Relaxed structures: R-3m Ba3As2O8(0001) on I-42d CuInSe2(103)

4 cells of Ba3As2O8(0001) on 2 of CuInSe2(103), with [1-210] along [010]; the film is strained by +4.8% and +0.6% in the plane and −1.4% along its normal. The learned potential PET-MAD placed the film on the substrate, for up to three pairs of terminations. DFT then relaxed up to 6 Å on each side of the interface, with the rest of the substrate held and the rest of the film rigid, and the same atoms of each slab alone.

The interface (24 As, 36 Ba, 28 Cu, 28 In, 96 O and 56 Se atoms), relaxed in r2SCAN+rVV10:
268
Lattice="5.7861 0 0 0 20.8847 0 0 0 57.6" pbc="T T F"
Se 4.511 4.413 7.281
Se 1.618 14.855 7.281
Se 4.524 0.731 8.077
Cu 2.993 5.796 8.146
Se 1.631 11.174 8.077
Cu 0.1 16.239 8.146
Cu 3.322 2.751 8.492
Cu 0.429 13.194 8.492
In 0.45 9.316 9.221
In 3.343 19.758 9.221
Se 1.503 6.925 9.398
Se 4.396 17.367 9.398
In 5.68 4.821 9.519
In 2.787 15.263 9.519
Se 1.427 2.701 9.924
Se 4.32 13.143 9.924
Cu 5.545 0.83 10.23
Cu 2.652 11.273 10.23
Se 4.167 9.345 10.79
Se 1.274 19.787 10.79
Cu 2.996 7.281 11.281
Cu 0.103 17.723 11.281
Se 4.365 5.368 11.733
Se 1.472 15.81 11.733
In 2.863 3.25 12.018
In 5.756 13.693 12.018
Se 4.518 1.246 12.404
Se 1.625 11.688 12.404
In 0 9.687 12.839
In 2.893 20.129 12.839
Se 1.446 7.532 13.144
Se 4.34 17.974 13.144
Cu 0 5.668 13.644
Cu 2.893 16.11 13.644
Se 1.272 3.658 14.046
Se 4.165 14.1 14.046
Cu 0 1.649 14.448
Cu 2.893 12.091 14.448
Se 4.34 10.227 14.947
Se 1.446 20.669 14.947
In 2.893 8.072 15.252
In 0 18.514 15.252
Se 4.514 6.063 15.655
Se 1.621 16.505 15.655
In 2.893 4.053 16.057
In 0 14.495 16.057
Se 4.34 1.898 16.362
Se 1.446 12.341 16.362
Cu 2.893 0.034 16.861
Cu 0 10.477 16.861
Se 1.272 8.467 17.263
Se 4.165 18.909 17.263
Cu 0 6.458 17.665
Cu 2.893 16.9 17.665
Se 1.446 4.593 18.165
Se 4.34 15.036 18.165
In 0 2.439 18.47
In 2.893 12.881 18.47
Se 1.621 0.429 18.872
Se 4.514 10.872 18.872
In 2.893 8.862 19.274
In 0 19.305 19.274
Se 4.34 6.707 19.579
Se 1.446 17.15 19.579
Cu 2.893 4.843 20.078
Cu 0 15.286 20.078
Se 4.165 2.834 20.481
Se 1.272 13.276 20.481
Cu 2.893 0.824 20.883
Cu 0 11.267 20.883
Se 1.446 9.402 21.382
Se 4.34 19.845 21.382
In 0 7.248 21.687
In 2.893 17.69 21.687
Se 1.621 5.238 22.089
Se 4.514 15.681 22.089
In 0 3.229 22.492
In 2.893 13.671 22.492
Se 1.446 1.074 22.797
Se 4.34 11.517 22.797
Cu 2.893 9.652 23.296
Cu 0 20.095 23.296
Se 4.165 7.643 23.698
Se 1.272 18.085 23.698
Cu 2.902 5.628 24.167
Cu 5.737 16.108 24.162
Se 4.285 3.687 24.617
Se 1.37 14.176 24.555
In 5.686 12.053 24.988
In 2.731 1.592 25.058
Se 1.656 10.118 25.238
Se 4.521 20.551 25.222
In 0.081 8.159 25.664
In 2.889 18.611 25.71
Se 1.208 5.77 25.911
Se 4.016 16.211 25.868
Cu 2.768 14.196 26.524
Cu 5.575 3.901 26.666
Se 4.16 12.341 27.061
Se 1.296 2.051 27.205
In 3.406 6.06 27.156
Cu 0.03 0.01 27.311
Cu 2.919 10.286 27.295
In 0.202 16.652 27.378
Se 4.341 8.377 27.736
Se 1.354 18.875 27.801
Se 1.398 14.678 28.438
Se 3.922 20.598 28.733
Se 4.509 4.398 28.778
Se 1.466 10.33 29.13
In 0.154 12.453 29.125
In 3.383 2.058 29.21
O 4.663 12.527 30.88
Ba 4.863 9.448 31.168
Ba 2.016 4.885 31.296
Ba 2.681 15.406 31.324
Ba 5.729 20.059 31.258
O 3.536 2.443 31.376
O 0.523 1.988 31.527
O 1.382 13.049 31.629
O 0.72 7.358 31.734
O 4.083 17.86 31.725
O 3.431 7.217 31.752
O 1.346 17.771 31.762
O 5.234 4.501 32.028
O 5.223 14.993 31.993
As 5.58 13.352 32.118
O 2.617 20.199 32.101
As 5.022 2.842 32.212
O 2.245 9.66 32.24
As 2.707 18.551 32.43
As 2.104 8.009 32.473
O 5.208 12.726 33.641
O 2.252 4.358 33.73
O 5.049 9.497 33.716
Ba 2.24 1.3 33.784
O 4.841 2.39 33.829
Ba 2.456 11.732 33.78
O 2.234 14.893 33.768
O 5.51 20.005 33.759
Ba 5.066 6.456 33.876
Ba 5.504 16.958 33.855
O 2.075 7.543 34.095
O 2.717 18.156 34.073
As 2.262 4.521 35.41
As 5.223 9.752 35.37
As 2.393 14.992 35.436
As 5.27 20.215 35.413
O 3.803 0.077 35.821
O 0.886 10.539 35.788
O 0.833 5.276 35.929
O 3.636 5.361 35.938
O 3.906 10.676 35.931
O 3.873 15.687 35.89
O 0.789 0.263 35.981
O 2.289 2.928 36.025
O 2.347 13.381 36.017
O 1.065 15.864 36.03
O 5.184 8.189 36.067
O 5.325 18.634 36.07
Ba 5.235 2.836 36.526
Ba 2.342 8.057 36.526
Ba 5.235 13.278 36.526
Ba 2.342 18.5 36.526
Ba 2.341 1.052 38.118
Ba 5.234 6.274 38.118
Ba 2.341 11.495 38.118
Ba 5.234 16.716 38.118
O 5.236 0.933 38.712
O 0.934 3.774 38.689
O 3.752 3.773 38.689
O 2.343 6.154 38.712
O 0.859 8.994 38.689
O 3.827 8.995 38.689
O 5.236 11.375 38.712
O 0.934 14.216 38.689
O 3.752 14.216 38.689
O 2.343 16.596 38.712
O 0.859 19.437 38.689
O 3.827 19.438 38.689
As 2.343 4.543 39.267
As 5.236 9.764 39.267
As 2.343 14.985 39.267
As 5.236 20.206 39.267
O 2.343 1.131 40.653
O 5.236 6.353 40.653
O 2.343 11.574 40.653
O 5.236 16.795 40.653
Ba 5.233 2.813 40.806
Ba 2.34 8.035 40.806
Ba 5.233 13.256 40.806
Ba 2.34 18.477 40.806
O 2.342 4.495 40.961
O 5.235 9.716 40.961
O 2.342 14.937 40.961
O 5.235 20.158 40.961
As 2.341 1.084 42.347
As 5.234 6.305 42.347
As 2.341 11.526 42.347
As 5.234 16.747 42.347
O 0.929 1.848 42.924
O 3.749 1.855 42.923
O 5.236 4.693 42.901
O 0.856 7.076 42.923
O 3.822 7.069 42.924
O 2.344 9.915 42.901
O 0.929 12.29 42.924
O 3.749 12.297 42.923
O 5.236 15.136 42.901
O 0.856 17.519 42.923
O 3.822 17.511 42.924
O 2.344 20.357 42.901
Ba 2.342 4.576 43.497
Ba 5.235 9.797 43.497
Ba 2.342 15.019 43.497
Ba 5.235 20.24 43.497
Ba 5.234 2.793 45.088
Ba 2.341 8.014 45.088
Ba 5.234 13.235 45.088
Ba 2.341 18.456 45.088
O 0.934 0.293 45.66
O 3.752 0.292 45.66
O 2.343 2.673 45.683
O 0.859 5.514 45.66
O 3.827 5.515 45.66
O 5.236 7.894 45.683
O 0.934 10.736 45.66
O 3.752 10.735 45.66
O 2.343 13.116 45.683
O 0.859 15.956 45.66
O 3.827 15.957 45.66
O 5.236 18.337 45.683
As 2.343 1.061 46.207
As 5.236 6.282 46.207
As 2.343 11.504 46.207
As 5.236 16.725 46.207
O 5.231 2.924 47.598
O 2.338 8.146 47.598
O 5.231 13.367 47.598
O 2.338 18.588 47.598
Ba 2.34 4.529 47.841
Ba 5.233 9.75 47.841
Ba 2.34 14.971 47.841
Ba 5.233 20.192 47.841
O 2.343 1.024 47.9
O 5.236 6.245 47.9
O 2.343 11.467 47.9
O 5.236 16.688 47.9
As 5.231 2.824 49.291
As 2.338 8.045 49.291
As 5.231 13.266 49.291
As 2.338 18.487 49.291
O 5.239 1.2 49.806
O 2.346 6.421 49.806
O 5.239 11.643 49.806
O 2.346 16.864 49.806
O 0.828 3.592 49.901
O 3.837 3.571 49.904
O 0.944 8.792 49.904
O 3.721 8.813 49.901
O 0.828 14.034 49.901
O 3.837 14.014 49.904
O 0.944 19.235 49.904
O 3.721 19.255 49.901
Ba 2.345 1.097 50.303
Ba 5.238 6.319 50.303
Ba 2.345 11.54 50.303
Ba 5.238 16.761 50.303

The strained slab of R-3m Ba3As2O8(0001) alone (24 As, 36 Ba and 96 O atoms), relaxed in r2SCAN+rVV10:
156
Lattice="5.7861 0 0 0 20.8847 0 0 0 32" pbc="T T F"
Ba 2.37 4.569 6.516
Ba 5.245 9.761 6.513
Ba 2.355 15.047 6.517
Ba 5.268 20.24 6.518
O 0.636 12.267 6.824
O 3.603 17.548 6.847
O 0.707 1.875 6.855
O 3.753 2.218 6.939
O 3.602 7.093 6.862
O 0.861 7.426 6.928
O 5.399 4.422 6.994
O 2.505 9.635 7.007
O 3.698 12.708 6.981
O 5.416 14.856 6.991
O 0.863 17.878 6.957
O 2.501 20.091 6.99
As 5.236 2.809 7.507
As 2.338 8.019 7.511
As 5.217 13.246 7.505
As 2.349 18.479 7.51
O 2.392 4.579 8.926
O 5.313 9.794 8.927
O 2.419 15.063 8.928
O 5.298 20.26 8.925
Ba 2.304 1.122 8.983
Ba 5.206 6.335 8.985
Ba 2.241 11.56 8.975
Ba 5.181 16.778 8.983
O 5.301 2.707 9.195
O 2.388 7.902 9.197
O 5.347 13.145 9.19
O 2.437 18.384 9.196
As 2.352 4.567 10.616
As 5.235 9.786 10.615
As 2.354 15.02 10.616
As 5.247 20.235 10.615
O 3.841 0.145 11.131
O 2.353 2.947 11.141
O 0.947 5.362 11.134
O 5.235 8.167 11.143
O 3.821 10.578 11.113
O 2.353 13.396 11.128
O 0.945 15.81 11.131
O 5.249 18.613 11.134
O 0.847 0.154 11.173
O 3.739 5.371 11.168
O 0.826 10.599 11.184
O 3.739 15.819 11.184
Ba 5.239 2.828 11.722
Ba 2.346 8.049 11.722
Ba 5.239 13.271 11.722
Ba 2.346 18.492 11.722
Ba 2.346 1.045 13.314
Ba 5.239 6.266 13.314
Ba 2.346 11.487 13.314
Ba 5.239 16.708 13.314
O 5.24 0.925 13.909
O 0.938 3.766 13.885
O 3.756 3.765 13.886
O 2.347 6.146 13.909
O 0.863 8.987 13.886
O 3.831 8.988 13.885
O 5.24 11.368 13.909
O 0.938 14.209 13.885
O 3.756 14.208 13.886
O 2.347 16.589 13.909
O 0.863 19.429 13.886
O 3.831 19.43 13.885
As 2.347 4.535 14.463
As 5.24 9.756 14.463
As 2.347 14.977 14.463
As 5.24 20.198 14.463
O 2.347 1.124 15.849
O 5.24 6.345 15.849
O 2.347 11.566 15.849
O 5.24 16.787 15.849
Ba 5.237 2.806 16.002
Ba 2.344 8.027 16.002
Ba 5.237 13.248 16.002
Ba 2.344 18.469 16.002
O 2.347 4.487 16.157
O 5.24 9.708 16.157
O 2.347 14.929 16.157
O 5.24 20.151 16.157
As 2.345 1.076 17.543
As 5.238 6.297 17.543
As 2.345 11.518 17.543
As 5.238 16.739 17.543
O 0.933 1.84 18.12
O 3.753 1.847 18.119
O 5.241 4.686 18.097
O 0.861 7.069 18.119
O 3.826 7.061 18.12
O 2.348 9.907 18.097
O 0.933 12.283 18.12
O 3.753 12.29 18.119
O 5.241 15.128 18.097
O 0.861 17.511 18.119
O 3.826 17.504 18.12
O 2.348 20.349 18.097
Ba 2.346 4.569 18.693
Ba 5.239 9.79 18.693
Ba 2.346 15.011 18.693
Ba 5.239 20.232 18.693
Ba 5.239 2.785 20.284
Ba 2.346 8.006 20.284
Ba 5.239 13.228 20.284
Ba 2.346 18.449 20.284
O 0.938 0.286 20.856
O 3.756 0.285 20.856
O 2.347 2.666 20.88
O 0.863 5.506 20.856
O 3.831 5.507 20.856
O 5.24 7.887 20.88
O 0.938 10.728 20.856
O 3.756 10.727 20.856
O 2.347 13.108 20.88
O 0.863 15.948 20.856
O 3.831 15.949 20.856
O 5.24 18.329 20.88
As 2.347 1.054 21.404
As 5.24 6.275 21.404
As 2.347 11.496 21.404
As 5.24 16.717 21.404
O 5.236 2.917 22.795
O 2.343 8.138 22.795
O 5.236 13.359 22.795
O 2.343 18.58 22.795
Ba 2.344 4.521 23.037
Ba 5.237 9.742 23.037
Ba 2.344 14.963 23.037
Ba 5.237 20.184 23.037
O 2.347 1.017 23.096
O 5.24 6.238 23.096
O 2.347 11.459 23.096
O 5.24 16.68 23.096
As 5.235 2.816 24.488
As 2.342 8.037 24.488
As 5.235 13.258 24.488
As 2.342 18.48 24.488
O 5.243 1.192 25.002
O 2.35 6.414 25.002
O 5.243 11.635 25.002
O 2.35 16.856 25.002
O 0.832 3.584 25.098
O 3.842 3.564 25.1
O 0.949 8.785 25.1
O 3.725 8.805 25.098
O 0.832 14.026 25.098
O 3.842 14.006 25.1
O 0.949 19.227 25.1
O 3.725 19.248 25.098
Ba 2.349 1.09 25.5
Ba 5.242 6.311 25.5
Ba 2.349 11.532 25.5
Ba 5.242 16.753 25.5

The interface (24 As, 36 Ba, 28 Cu, 28 In, 96 O and 56 Se atoms), relaxed in r2SCAN+rVV10:
268
Lattice="5.7861 0 0 0 20.8847 0 0 0 57.6" pbc="T T F"
Se 1.65 6.345 7.211
Se 4.543 16.787 7.211
Se 1.608 2.144 8.034
Se 4.501 12.586 8.034
In 0.486 4.49 8.27
In 3.379 14.932 8.27
Se 4.296 8.426 8.938
Se 1.403 18.868 8.938
In 0.384 0.287 9.264
Cu 2.697 6.506 9.31
In 3.277 10.73 9.264
Cu 5.59 16.948 9.31
Se 4.181 4.542 9.828
Se 1.288 14.984 9.828
Cu 2.765 2.543 10.109
Cu 5.658 12.985 10.109
Se 4.184 0.664 10.819
Se 1.291 11.106 10.819
In 5.771 8.8 11.027
In 2.878 19.242 11.027
Se 1.637 6.852 11.474
Se 4.53 17.294 11.474
In 5.75 4.88 11.88
In 2.857 15.322 11.88
Se 1.446 2.746 12.154
Se 4.339 13.188 12.154
Cu 5.784 0.86 12.63
Cu 2.89 11.302 12.63
Se 4.165 9.291 13.073
Se 1.272 19.734 13.073
Cu 2.893 7.282 13.476
Cu 0 17.724 13.476
Se 4.34 5.418 13.975
Se 1.446 15.86 13.975
In 2.893 3.263 14.28
In 0 13.705 14.28
Se 4.514 1.254 14.682
Se 1.621 11.696 14.682
In 0 9.687 15.084
In 2.893 20.129 15.084
Se 1.446 7.532 15.389
Se 4.34 17.974 15.389
Cu 0 5.668 15.889
Cu 2.893 16.11 15.889
Se 1.272 3.658 16.291
Se 4.165 14.1 16.291
Cu 0 1.649 16.693
Cu 2.893 12.091 16.693
Se 4.34 10.227 17.192
Se 1.446 20.669 17.192
In 2.893 8.072 17.497
In 0 18.514 17.497
Se 4.514 6.063 17.9
Se 1.621 16.505 17.9
In 2.893 4.053 18.302
In 0 14.495 18.302
Se 4.34 1.898 18.607
Se 1.446 12.341 18.607
Cu 2.893 0.034 19.106
Cu 0 10.477 19.106
Se 1.272 8.467 19.508
Se 4.165 18.909 19.508
Cu 0 6.458 19.91
Cu 2.893 16.9 19.91
Se 1.446 4.593 20.41
Se 4.34 15.036 20.41
In 0 2.439 20.715
In 2.893 12.881 20.715
Se 1.621 0.429 21.117
Se 4.514 10.872 21.117
In 2.893 8.862 21.519
In 0 19.305 21.519
Se 4.34 6.707 21.824
Se 1.446 17.15 21.824
Cu 2.893 4.843 22.323
Cu 0 15.286 22.323
Se 4.165 2.834 22.726
Se 1.272 13.276 22.726
Cu 2.893 0.824 23.128
Cu 0 11.267 23.128
Se 1.446 9.402 23.627
Se 4.34 19.845 23.627
In 0 7.248 23.932
In 2.893 17.69 23.932
Se 4.556 15.72 24.344
Se 1.611 5.241 24.351
In 2.938 13.689 24.702
In 5.738 3.234 24.788
Se 1.405 1.061 25
Se 4.342 11.498 24.983
Cu 2.909 9.638 25.585
Cu 5.717 20.119 25.667
Se 4.167 7.6 25.963
Se 1.3 18.102 25.99
Cu 2.588 5.709 26.526
Cu 5.623 16.113 26.484
Se 4.205 3.814 26.821
Se 1.495 14.295 26.766
In 0.094 12.071 27.021
In 2.751 1.599 27.181
In 0.596 7.835 27.315
In 3.452 18.334 27.451
Se 1.776 10.143 27.696
Se 4.584 20.642 27.783
Cu 3.558 14.435 27.948
Cu 0.364 4.01 28.158
Se 4.606 16.434 28.614
Se 1.556 5.955 28.666
Se 4.448 12.518 29.032
Se 1.325 2.143 29.207
Cu 2.593 11.219 29.618
Cu 5.195 1.032 29.844
Ba 3.329 3.919 31.282
Ba 0.389 18.971 31.326
Ba 0.496 8.63 31.361
Ba 3.314 14.374 31.383
O 4.272 1.177 31.497
O 2.283 11.435 31.518
O 3.512 19.385 31.746
O 4.904 6.189 31.766
O 1.758 16.639 31.774
O 0.402 3.75 31.862
O 3.213 8.881 31.874
O 0.463 14.204 31.89
O 1.61 0.462 32.008
O 1.847 6.098 32.038
O 4.996 10.958 32.053
O 4.821 16.562 32.07
As 3.213 0.068 32.317
As 3.428 10.476 32.404
As 0.405 5.331 32.471
As 0.474 15.78 32.495
Ba 0.22 1.882 33.831
O 3.313 3.502 33.762
O 0.302 8.592 33.825
Ba 0.644 12.314 33.848
O 3.351 13.914 33.803
O 0.574 19.02 33.811
Ba 3.455 7.069 33.941
Ba 3.218 17.588 33.94
O 3.616 0.181 33.954
O 3.019 10.646 34.031
O 0.187 5.316 34.141
O 0.721 15.782 34.156
As 3.266 3.551 35.452
As 0.429 8.769 35.498
As 3.394 14.003 35.489
As 0.451 19.219 35.483
O 0.457 20.858 35.935
O 1.856 2.759 35.979
O 3.253 5.168 35.992
O 1.853 8.017 36.032
O 0.413 10.408 35.956
O 4.805 13.216 36.013
O 3.417 15.634 35.987
O 4.814 18.47 36.026
O 4.632 2.736 36.052
O 4.845 7.99 36.137
O 2.018 13.206 36.085
O 1.826 18.455 36.131
Ba 3.333 0.089 36.614
Ba 0.44 5.31 36.614
Ba 3.333 10.531 36.614
Ba 0.44 15.752 36.614
Ba 0.439 1.872 38.206
Ba 3.332 7.093 38.206
Ba 0.439 12.315 38.206
Ba 3.332 17.536 38.206
O 3.334 1.992 38.801
O 1.925 4.372 38.777
O 4.743 4.373 38.778
O 0.441 7.213 38.801
O 1.85 9.594 38.778
O 4.818 9.593 38.777
O 3.334 12.434 38.801
O 1.925 14.814 38.777
O 4.743 14.815 38.778
O 0.441 17.655 38.801
O 1.85 20.036 38.778
O 4.818 20.035 38.777
As 3.333 3.603 39.355
As 0.44 8.825 39.355
As 3.333 14.046 39.355
As 0.44 19.267 39.355
O 0.44 1.793 40.741
O 3.333 7.014 40.741
O 0.44 12.236 40.741
O 3.333 17.457 40.741
Ba 3.331 0.111 40.894
Ba 0.438 5.332 40.894
Ba 3.331 10.554 40.894
Ba 0.438 15.775 40.894
O 3.333 3.651 41.049
O 0.44 8.872 41.049
O 3.333 14.094 41.049
O 0.44 19.315 41.049
As 0.439 1.841 42.435
As 3.332 7.062 42.435
As 0.439 12.284 42.435
As 3.332 17.505 42.435
O 1.847 1.07 43.012
O 4.813 1.077 43.012
O 0.441 3.453 42.989
O 1.92 6.298 43.012
O 4.74 6.291 43.012
O 3.334 8.674 42.989
O 1.847 11.512 43.012
O 4.813 11.519 43.012
O 0.441 13.895 42.989
O 1.92 16.74 43.012
O 4.74 16.733 43.012
O 3.334 19.116 42.989
Ba 3.333 3.57 43.585
Ba 0.44 8.791 43.585
Ba 3.333 14.012 43.585
Ba 0.44 19.233 43.585
Ba 3.332 0.132 45.176
Ba 0.439 5.353 45.176
Ba 3.332 10.574 45.176
Ba 0.439 15.795 45.176
O 1.85 2.632 45.748
O 4.818 2.631 45.748
O 1.925 7.853 45.748
O 4.743 7.854 45.748
O 1.85 13.075 45.748
O 4.818 13.074 45.748
O 1.925 18.295 45.748
O 4.743 18.296 45.748
O 0.441 0.252 45.772
O 3.334 5.473 45.772
O 0.441 10.694 45.772
O 3.334 15.915 45.772
As 0.44 1.864 46.296
As 3.333 7.085 46.296
As 0.44 12.306 46.296
As 3.333 17.527 46.296
O 3.329 0 47.687
O 0.436 5.222 47.687
O 3.329 10.443 47.687
O 0.436 15.664 47.687
Ba 3.331 3.617 47.929
Ba 0.438 8.838 47.929
Ba 3.331 14.06 47.929
Ba 0.438 19.281 47.929
O 0.44 1.9 47.988
O 3.333 7.122 47.988
O 0.44 12.343 47.988
O 3.333 17.564 47.988
As 3.329 0.101 49.38
As 0.436 5.322 49.38
As 3.329 10.543 49.38
As 0.436 15.765 49.38
O 3.337 1.725 49.894
O 0.444 6.946 49.894
O 3.337 12.167 49.894
O 0.444 17.388 49.894
O 1.819 4.554 49.99
O 4.828 4.575 49.992
O 1.935 9.796 49.992
O 4.712 9.775 49.99
O 1.819 14.996 49.99
O 4.828 15.017 49.992
O 1.935 20.238 49.992
O 4.712 20.218 49.99
Ba 0.443 1.827 50.392
Ba 3.336 7.049 50.392
Ba 0.443 12.27 50.392
Ba 3.336 17.491 50.392
